Relaxed structures from a DFT study of Ti on Al's site at the intrinsic stacking fault on (111) in Al (Fm-3m)

They can include metastable forms, forms that only their symmetry keeps from distorting, and reference structures, such as a clean host or a free molecule. Many lattices were held, and may come from another functional. Learned potentials proposed many of the starting structures, and made any amorphous part.

A periodic cell with the fault and a point defect at one site (131 Al and 1 Ti atoms), relaxed in r2SCAN:
132
Lattice="8.4618 -4.8854 0 0 9.7708 0 0 0 25.3872" pbc="T T T"
Al 5.64 -3.257 2.28
Al 8.46 -3.256 2.28
Al 4.234 -0.816 2.277
Al 7.051 -0.814 2.28
Al 2.822 1.629 2.28
Al 5.642 1.629 2.28
Al 1.41 4.074 2.277
Al 4.232 4.072 2.28
Al 7.049 4.07 2.277
Al 0 6.513 2.28
Al 2.821 6.513 2.28
Al 1.41 8.955 2.28
Al 2.823 -1.628 4.585
Al 5.644 -1.63 4.587
Al 1.41 0.814 4.598
Al 4.231 0.812 4.585
Al 7.051 0.814 4.579
Al 0.002 3.259 4.585
Al 2.819 3.259 4.585
Al 5.638 3.255 4.587
Al 8.459 3.258 4.585
Al 1.41 5.703 4.587
Al 4.231 5.7 4.579
Al 7.051 5.697 4.585
Al 4.239 -2.445 6.886
Al 7.059 -2.447 6.889
Al 2.824 -0.002 6.914
Al 5.648 -0.006 6.886
Al 1.41 2.447 6.914
Al 4.223 2.438 6.889
Al 7.043 2.44 6.886
Al 0.002 4.894 6.886
Al 2.818 4.894 6.886
Al 5.635 4.879 6.886
Al 8.458 4.883 6.914
Al 1.41 7.337 6.889
Al 1.41 -0.8 9.232
Al 4.261 -0.832 9.184
Al 7.071 -0.819 9.186
Al 0.012 1.621 9.232
Al 2.808 1.621 9.232
Al 5.627 1.614 9.186
Al 8.456 1.648 9.186
Al 1.41 4.106 9.184
Al 4.211 4.066 9.186
Al 7.021 4.054 9.184
Al 2.826 6.534 9.186
Al 5.656 6.499 9.186
Al 2.824 -1.623 11.507
Al 5.637 -1.626 11.494
Al 4.228 0.808 11.507
Al 7.051 0.814 11.499
Al 0.007 3.257 11.507
Al 2.814 3.257 11.507
Al 5.645 3.259 11.494
Al 8.458 3.263 11.507
Al 1.41 5.695 11.494
Al 4.231 5.7 11.499
Al 7.054 5.694 11.507
Ti 1.41 0.814 11.589
Al 8.448 -3.249 13.84
Al 4.263 -0.833 13.838
Al 7.059 -0.814 13.825
Al 2.835 1.637 13.84
Al 5.637 1.622 13.825
Al 8.458 1.635 13.825
Al 1.41 4.108 13.838
Al 4.223 4.071 13.825
Al 7.019 4.053 13.838
Al 2.825 6.521 13.825
Al 5.645 6.507 13.825
Al 1.41 8.94 13.84
Al 2.826 -1.629 16.135
Al 5.646 -1.631 16.145
Al 4.234 0.81 16.135
Al 7.051 0.814 16.14
Al 0.002 3.261 16.135
Al 2.818 3.261 16.135
Al 5.636 3.254 16.145
Al 8.457 3.257 16.135
Al 1.41 5.705 16.145
Al 4.231 5.7 16.14
Al 7.049 5.695 16.135
Al 1.41 0.814 16.167
Al 4.237 -2.446 18.448
Al 7.052 -2.443 18.442
Al 2.83 -0.005 18.439
Al 5.647 -0.003 18.448
Al 4.23 2.442 18.442
Al 7.046 2.439 18.448
Al 1.41 2.453 18.439
Al 0 4.892 18.448
Al 2.821 4.892 18.448
Al 5.635 4.882 18.448
Al 8.453 4.88 18.439
Al 1.41 7.329 18.442
Al 8.46 -3.256 20.748
Al 2.822 1.629 20.748
Al 1.41 8.955 20.748
Al 5.643 -3.257 20.753
Al 4.234 -0.816 20.755
Al 7.052 -0.816 20.753
Al 5.64 1.629 20.753
Al 1.41 4.074 20.755
Al 4.23 4.07 20.753
Al 7.049 4.07 20.755
Al 0.001 6.515 20.753
Al 2.82 6.515 20.753
Al 5.642 -1.629 23.054
Al 8.46 -1.626 23.058
Al 1.41 0.814 23.059
Al 4.233 0.815 23.058
Al 7.051 0.814 23.054
Al 2.822 3.259 23.058
Al 5.641 3.257 23.054
Al 8.461 3.255 23.058
Al 1.41 5.7 23.054
Al 4.231 5.7 23.054
Al 7.049 5.7 23.058
Al 2.822 8.14 23.058
Al 4.231 -2.442 25.361
Al 7.05 -2.442 25.364
Al 2.822 -0.001 25.362
Al 5.641 0 25.361
Al 1.41 2.445 25.362
Al 4.232 2.443 25.364
Al 7.051 2.443 25.361
Al 0.001 4.885 25.361
Al 2.82 4.885 25.361
Al 5.641 4.885 25.361
Al 8.46 4.884 25.362
Al 1.41 7.327 25.364

A periodic cell with the fault and a point defect at one site (131 Al and 1 Ti atoms), relaxed in r2SCAN:
132
Lattice="8.4618 -4.8854 0 0 9.7708 0 0 0 25.3872" pbc="T T T"
Al 5.641 -3.257 2.275
Al 8.461 -3.26 2.281
Al 4.234 -0.814 2.281
Al 7.056 -0.817 2.283
Al 2.821 1.628 2.292
Al 5.642 1.626 2.281
Al 1.412 4.073 2.281
Al 4.229 4.073 2.281
Al 7.047 4.069 2.283
Al 0 6.514 2.275
Al 2.821 6.519 2.283
Al 1.407 8.957 2.281
Al 2.821 -1.619 4.582
Al 5.65 -1.631 4.578
Al 1.406 0.812 4.604
Al 4.235 0.812 4.604
Al 7.058 0.808 4.578
Al 0.008 3.252 4.582
Al 2.821 3.261 4.604
Al 5.633 3.252 4.582
Al 8.453 3.255 4.578
Al 1.413 5.708 4.578
Al 4.228 5.708 4.578
Al 7.045 5.693 4.578
Al 7.068 -2.456 6.885
Al 4.234 -2.422 6.885
Al 2.821 0.016 6.926
Al 5.668 -0.015 6.883
Al 1.424 2.435 6.926
Al 4.217 2.435 6.926
Al 7.035 2.429 6.885
Al 0.02 4.878 6.885
Al 2.821 4.916 6.883
Al 5.622 4.878 6.885
Al 8.435 4.87 6.883
Al 1.407 7.349 6.885
Al 5.641 -3.257 9.186
Al 1.407 -0.809 9.192
Al 4.234 -0.809 9.192
Al 7.054 -0.816 9.183
Al 0.003 1.623 9.192
Al 5.638 1.623 9.192
Al 1.416 4.071 9.192
Al 4.225 4.071 9.192
Al 7.049 4.07 9.183
Al 0 6.514 9.186
Al 2.821 6.517 9.183
Ti 2.821 1.628 9.267
Al 7.057 -4.063 11.502
Al 5.631 -1.628 11.502
Al 8.431 -1.611 11.508
Al 1.4 0.808 11.514
Al 4.241 0.808 11.514
Al 7.046 0.823 11.502
Al 2.821 3.269 11.514
Al 5.672 3.275 11.508
Al 1.405 5.691 11.502
Al 4.236 5.691 11.502
Al 0.01 8.143 11.502
Al 2.821 8.107 11.508
Al 5.641 -3.257 13.828
Al 8.458 -3.254 13.821
Al 4.23 -0.819 13.821
Al 7.045 -0.81 13.833
Al 5.645 1.631 13.821
Al 1.406 4.073 13.821
Al 4.236 4.073 13.821
Al 7.058 4.075 13.833
Al 0 6.514 13.828
Al 2.821 6.506 13.833
Al 1.411 8.952 13.821
Al 2.821 1.628 13.853
Al 2.821 -1.629 16.142
Al 5.646 -1.631 16.149
Al 1.401 0.809 16.139
Al 4.24 0.809 16.139
Al 7.057 0.811 16.149
Al -0.001 3.257 16.142
Al 2.821 3.268 16.139
Al 5.642 3.257 16.142
Al 8.457 3.254 16.149
Al 1.41 5.706 16.149
Al 4.231 5.706 16.149
Al 7.046 5.697 16.149
Al 4.229 -2.442 18.446
Al 7.053 -2.442 18.446
Al 2.821 -0.001 18.44
Al 5.643 -0.001 18.448
Al 1.409 2.443 18.44
Al 4.232 2.443 18.44
Al 7.05 2.444 18.446
Al 0 4.884 18.446
Al 2.821 4.888 18.448
Al 5.641 4.884 18.446
Al 8.459 4.884 18.448
Al 1.412 7.329 18.446
Al 5.641 -3.257 20.75
Al 0 6.514 20.75
Al 8.46 -3.256 20.755
Al 4.231 -0.816 20.755
Al 7.052 -0.815 20.751
Al 2.821 1.628 20.756
Al 5.643 1.629 20.755
Al 1.409 4.072 20.755
Al 4.233 4.072 20.755
Al 7.051 4.071 20.751
Al 2.821 6.515 20.751
Al 1.41 8.954 20.755
Al 7.052 -4.071 23.055
Al 2.821 -1.629 23.059
Al 5.641 -1.628 23.055
Al 1.409 0.814 23.057
Al 4.232 0.814 23.057
Al 7.051 0.814 23.055
Al -0.001 3.257 23.059
Al 2.821 3.258 23.057
Al 5.642 3.257 23.059
Al 1.411 5.699 23.055
Al 4.231 5.699 23.055
Al 0 8.143 23.055
Al 7.051 -2.442 25.362
Al 2.821 -0.001 25.361
Al 5.644 -0.002 25.361
Al 8.461 0 25.362
Al 1.409 2.443 25.361
Al 4.232 2.443 25.361
Al 7.052 2.443 25.362
Al 2.821 4.889 25.361
Al 5.642 4.886 25.362
Al 8.458 4.884 25.361
Al 1.41 7.327 25.362
Al 4.231 7.327 25.362

A periodic cell with the fault and a point defect at one site (131 Al and 1 Ti atoms), relaxed in r2SCAN:
132
Lattice="8.4618 -4.8854 0 0 9.7708 0 0 0 25.3872" pbc="T T T"
Al 5.649 -3.261 2.276
Al 1.419 -0.819 2.288
Al 4.239 -0.822 2.274
Al 7.054 -0.803 2.274
Al 0 1.638 2.288
Al 2.813 1.624 2.276
Al 5.63 1.625 2.274
Al 1.408 4.083 2.274
Al 4.222 4.063 2.274
Al 7.043 4.066 2.288
Al 0 6.523 2.276
Al 2.832 6.51 2.274
Al 7.058 -4.075 4.596
Al 2.845 -1.643 4.579
Al 5.66 -1.633 4.58
Al 1.403 0.81 4.596
Al 4.217 0.8 4.58
Al 7.046 0.833 4.58
Al 5.616 3.243 4.579
Al 0 3.286 4.579
Al 2.802 3.252 4.58
Al 1.416 5.718 4.58
Al 4.244 5.686 4.58
Al 0 8.15 4.596
Al 7.056 -2.452 6.891
Al 4.229 -2.442 6.893
Ti 0 0 6.878
Al 2.811 0.001 6.891
Al 5.641 0 6.895
Al 1.406 2.434 6.891
Al 4.233 2.444 6.893
Al 7.057 2.451 6.891
Al 0 4.884 6.893
Al 2.821 4.885 6.895
Al 5.651 4.886 6.891
Al 1.405 7.336 6.891
Al 5.615 -3.242 9.201
Al 1.4 -0.808 9.175
Al 4.216 -0.798 9.199
Al 7.045 -0.835 9.199
Al 0 1.616 9.175
Al 2.847 1.643 9.201
Al 5.663 1.633 9.199
Al 1.417 4.05 9.199
Al 4.245 4.087 9.199
Al 7.062 4.077 9.175
Al 0 6.484 9.201
Al 2.799 6.518 9.199
Al 7.043 -4.067 11.49
Al 2.811 -1.623 11.512
Al 5.632 -1.622 11.516
Al 1.418 0.819 11.49
Al 4.241 0.819 11.516
Al 7.051 0.803 11.516
Al 0 3.246 11.512
Al 2.83 3.263 11.516
Al 5.651 3.262 11.512
Al 1.411 5.688 11.516
Al 4.221 5.704 11.516
Al 0 8.133 11.49
Al 5.64 -3.256 13.835
Al 1.412 -0.815 13.821
Al 4.233 -0.816 13.842
Al 7.052 -0.811 13.842
Al 0 1.63 13.821
Al 2.822 1.629 13.835
Al 5.638 1.627 13.842
Al 1.41 4.074 13.842
Al 4.228 4.069 13.842
Al 7.05 4.07 13.821
Al 0 6.512 13.835
Al 2.823 6.513 13.842
Al 7.051 -4.071 16.14
Al 2.821 -1.629 16.149
Al 5.641 -1.63 16.149
Al 1.41 0.814 16.14
Al 4.23 0.815 16.149
Al 7.052 0.815 16.149
Al 0 3.257 16.149
Al 2.821 3.256 16.149
Al 5.641 3.257 16.149
Al 1.409 5.7 16.149
Al 4.232 5.7 16.149
Al 0 8.142 16.14
Al 4.23 -2.442 18.444
Al 7.049 -2.442 18.447
Al 0 0 18.45
Al 2.823 0.001 18.447
Al 5.641 0 18.444
Al 1.412 2.444 18.447
Al 4.231 2.443 18.444
Al 7.052 2.44 18.447
Al 0 4.885 18.444
Al 2.821 4.885 18.444
Al 5.639 4.887 18.447
Al 1.41 7.326 18.447
Al 5.64 -3.256 20.755
Al 1.412 -0.815 20.754
Al 4.23 -0.814 20.751
Al 7.052 -0.815 20.751
Al 0 1.631 20.754
Al 2.822 1.629 20.755
Al 5.642 1.629 20.751
Al 1.41 4.07 20.751
Al 4.232 4.071 20.751
Al 7.049 4.07 20.754
Al 0 6.513 20.755
Al 2.82 6.515 20.751
Al 7.05 -4.07 23.056
Al 2.823 -1.63 23.055
Al 5.641 -1.629 23.055
Al 1.412 0.815 23.056
Al 4.231 0.815 23.055
Al 7.052 0.814 23.055
Al 0 3.259 23.055
Al 2.821 3.257 23.055
Al 5.639 3.256 23.055
Al 1.41 5.699 23.055
Al 4.231 5.7 23.055
Al 0 8.141 23.056
Al 4.236 -2.445 25.363
Al 7.053 -2.44 25.361
Al 0 0 25.367
Al 2.822 -0.002 25.361
Al 5.641 0 25.357
Al 1.409 2.445 25.361
Al 4.226 2.44 25.363
Al 7.049 2.443 25.361
Al 0 4.891 25.363
Al 2.821 4.885 25.357
Al 5.64 4.883 25.361
Al 1.413 7.328 25.361

A periodic cell with the fault and a point defect at one site (131 Al and 1 Ti atoms), relaxed in r2SCAN:
132
Lattice="8.4618 -4.8854 0 0 9.7708 0 0 0 25.3872" pbc="T T T"
Al 5.641 -3.257 2.281
Al 1.416 -0.805 2.281
Al 4.225 -0.805 2.281
Al 7.052 -0.814 2.281
Al 0.011 1.629 2.281
Ti 2.821 1.628 2.279
Al 5.63 1.629 2.281
Al 1.415 4.062 2.281
Al 4.226 4.062 2.281
Al 7.051 4.071 2.281
Al 0 6.514 2.281
Al 2.821 6.514 2.281
Al 7.066 -4.057 4.591
Al 5.621 -1.623 4.591
Al 8.435 -1.613 4.593
Al 1.416 0.818 4.568
Al 4.225 0.818 4.568
Al 7.037 0.829 4.591
Al 2.821 3.25 4.568
Al 5.667 3.272 4.593
Al 1.405 5.68 4.591
Al 4.236 5.68 4.591
Al 0.02 8.148 4.591
Al 2.821 8.112 4.593
Al 7.043 -2.436 6.901
Al 0.008 0.005 6.899
Al 2.821 -0.009 6.882
Al 5.633 0.005 6.899
Al 8.452 0.004 6.901
Al 1.402 2.447 6.882
Al 4.239 2.447 6.882
Al 7.06 2.45 6.901
Al 2.821 4.876 6.899
Al 5.651 4.889 6.901
Al 1.412 7.318 6.901
Al 4.229 7.318 6.901
Al 5.641 -3.257 9.199
Al 8.461 -3.256 9.195
Al 4.231 -0.815 9.195
Al 7.047 -0.812 9.194
Al 2.821 1.628 9.188
Al 5.642 1.629 9.195
Al 1.409 4.072 9.195
Al 4.232 4.072 9.195
Al 7.056 4.074 9.194
Al 0 6.514 9.199
Al 2.821 6.509 9.194
Al 1.411 8.955 9.195
Al 7.051 -4.072 11.507
Al 5.642 -1.628 11.507
Al 8.461 -1.628 11.51
Al 1.408 0.813 11.509
Al 4.233 0.813 11.509
Al 7.051 0.813 11.507
Al 2.821 3.259 11.509
Al 5.642 3.258 11.51
Al 1.411 5.7 11.507
Al 4.23 5.7 11.507
Al -0.001 8.143 11.507
Al 2.821 8.141 11.51
Al 5.641 -3.257 13.829
Al 8.459 -3.256 13.834
Al 4.231 -0.817 13.834
Al 7.051 -0.814 13.83
Al 2.821 1.628 13.839
Al 5.644 1.63 13.834
Al 1.408 4.073 13.834
Al 4.234 4.073 13.834
Al 7.052 4.071 13.83
Al 0 6.514 13.829
Al 2.821 6.514 13.83
Al 1.41 8.953 13.834
Al 7.052 -4.072 16.143
Al 5.641 -1.628 16.143
Al 8.46 -1.627 16.146
Al 1.408 0.813 16.146
Al 4.233 0.813 16.146
Al 7.051 0.814 16.143
Al 2.821 3.259 16.146
Al 5.643 3.258 16.146
Al 1.411 5.699 16.143
Al 4.23 5.699 16.143
Al 0 8.143 16.143
Al 2.821 8.14 16.146
Al 4.231 -2.443 18.443
Al 7.051 -2.442 18.443
Al 2.821 -0.002 18.444
Al 5.644 -0.001 18.442
Al 1.408 2.444 18.444
Al 4.233 2.444 18.444
Al 7.051 2.443 18.443
Al 0 4.885 18.443
Al 2.821 4.888 18.442
Al 5.641 4.885 18.443
Al 8.459 4.884 18.442
Al 1.41 7.328 18.443
Al 5.641 -3.257 20.748
Al 0 6.514 20.748
Al 8.46 -3.259 20.75
Al 4.233 -0.815 20.75
Al 7.055 -0.817 20.753
Al 2.821 1.628 20.759
Al 5.643 1.627 20.75
Al 1.411 4.074 20.75
Al 4.23 4.074 20.75
Al 7.048 4.069 20.753
Al 2.821 6.518 20.753
Al 1.408 8.956 20.75
Al 5.652 -1.632 23.05
Al 7.06 0.807 23.05
Al 8.451 3.253 23.05
Al 1.412 5.711 23.05
Al 4.229 5.711 23.05
Al 7.043 5.692 23.05
Al 2.821 -1.621 23.05
Al 1.402 0.809 23.067
Al 4.239 0.809 23.067
Al 0.007 3.253 23.05
Al 2.821 3.267 23.067
Al 5.634 3.253 23.05
Al 7.066 -2.457 25.357
Al 4.236 -2.423 25.357
Al 2.821 0.007 25.377
Al 5.668 -0.016 25.354
Al 1.416 2.439 25.377
Al 4.225 2.439 25.377
Al 7.037 2.429 25.357
Al 0.02 4.88 25.357
Al 2.821 4.917 25.354
Al 5.622 4.88 25.357
Al 8.435 4.87 25.354
Al 1.406 7.348 25.357

A periodic cell with the fault and a point defect at one site (131 Al and 1 Ti atoms), relaxed in r2SCAN:
132
Lattice="8.4618 -4.8854 0 0 9.7708 0 0 0 25.3872" pbc="T T T"
Al 5.615 -3.242 2.29
Al 1.406 -0.812 2.267
Al 4.216 -0.801 2.286
Al 7.047 -0.833 2.286
Al 0 1.623 2.267
Al 2.847 1.644 2.29
Al 5.66 1.634 2.286
Al 1.415 4.052 2.286
Al 4.245 4.084 2.286
Al 7.056 4.074 2.267
Al 0 6.483 2.29
Al 2.802 6.52 2.286
Al 7.043 -4.066 4.575
Al 2.813 -1.624 4.592
Al 5.63 -1.625 4.593
Al 1.419 0.819 4.575
Al 4.239 0.822 4.593
Al 7.054 0.803 4.593
Al 0 3.249 4.592
Al 2.832 3.26 4.593
Al 5.648 3.261 4.592
Al 1.408 5.688 4.593
Al 4.222 5.708 4.593
Al 0 8.133 4.575
Al 4.226 -2.44 6.894
Al 7.049 -2.442 6.896
Al 0 0 6.887
Al 2.822 0.001 6.896
Al 5.641 0 6.898
Al 1.412 2.444 6.896
Al 4.236 2.445 6.894
Al 7.052 2.44 6.896
Al 0 4.88 6.894
Al 2.821 4.885 6.898
Al 5.639 4.887 6.896
Al 1.41 7.326 6.896
Al 5.639 -3.256 9.196
Al 1.413 -0.816 9.195
Al 4.232 -0.814 9.196
Al 7.051 -0.814 9.196
Al 0 1.631 9.195
Al 2.822 1.63 9.196
Al 5.641 1.628 9.196
Al 1.411 4.072 9.196
Al 4.23 4.072 9.196
Al 7.049 4.07 9.195
Al 0 6.512 9.196
Al 2.821 6.513 9.196
Al 7.05 -4.07 11.507
Al 2.822 -1.629 11.506
Al 5.643 -1.629 11.508
Al 1.412 0.815 11.507
Al 4.23 0.813 11.508
Al 7.051 0.816 11.508
Al 0 3.259 11.506
Al 2.819 3.257 11.508
Al 5.639 3.256 11.506
Al 1.411 5.701 11.508
Al 4.232 5.699 11.508
Al 0 8.141 11.507
Al 5.639 -3.256 13.832
Al 1.412 -0.815 13.831
Al 4.23 -0.813 13.83
Al 7.051 -0.816 13.83
Al 0 1.63 13.831
Al 2.822 1.629 13.832
Al 5.643 1.629 13.83
Al 1.411 4.07 13.83
Al 4.232 4.072 13.83
Al 7.05 4.07 13.831
Al 0 6.512 13.832
Al 2.819 6.514 13.83
Al 7.049 -4.07 16.143
Al 2.822 -1.63 16.142
Al 5.641 -1.628 16.142
Al 1.413 0.816 16.143
Al 4.232 0.814 16.142
Al 7.051 0.814 16.142
Al 0 3.259 16.142
Al 2.821 3.258 16.142
Al 5.639 3.256 16.142
Al 1.411 5.699 16.142
Al 4.23 5.699 16.142
Al 0 8.14 16.143
Al 4.236 -2.445 18.444
Al 7.052 -2.44 18.442
Al 2.822 -0.001 18.442
Al 5.641 0 18.44
Al 1.41 2.445 18.442
Al 4.226 2.44 18.444
Al 7.049 2.442 18.442
Al 0 4.891 18.444
Al 2.821 4.885 18.44
Al 5.639 4.884 18.442
Al 1.412 7.327 18.442
Al 0 0 18.451
Al 5.648 -3.261 20.746
Al 4.239 -0.822 20.745
Al 7.054 -0.803 20.745
Al 2.813 1.624 20.746
Al 5.63 1.625 20.745
Al 1.408 4.083 20.745
Al 4.222 4.063 20.745
Al 0 6.522 20.746
Al 2.832 6.51 20.745
Al 1.419 -0.819 20.763
Al 0 1.638 20.763
Al 7.043 4.066 20.763
Al 2.847 -1.644 23.048
Al 5.615 3.242 23.048
Al 0 3.287 23.048
Al 7.056 -4.074 23.071
Al 5.66 -1.634 23.052
Al 1.406 0.812 23.071
Al 4.216 0.801 23.052
Al 7.047 0.833 23.052
Al 2.802 3.251 23.052
Al 1.415 5.719 23.052
Al 4.245 5.686 23.052
Al 0 8.148 23.071
Al 7.057 -2.452 25.363
Al 4.231 -2.443 25.363
Ti 0 0 25.363
Al 2.809 0 25.363
Al 5.641 0 25.363
Al 1.405 2.433 25.363
Al 4.231 2.443 25.363
Al 7.057 2.452 25.363
Al 0 4.885 25.363
Al 2.821 4.885 25.363
Al 5.652 4.885 25.363
Al 1.405 7.338 25.363
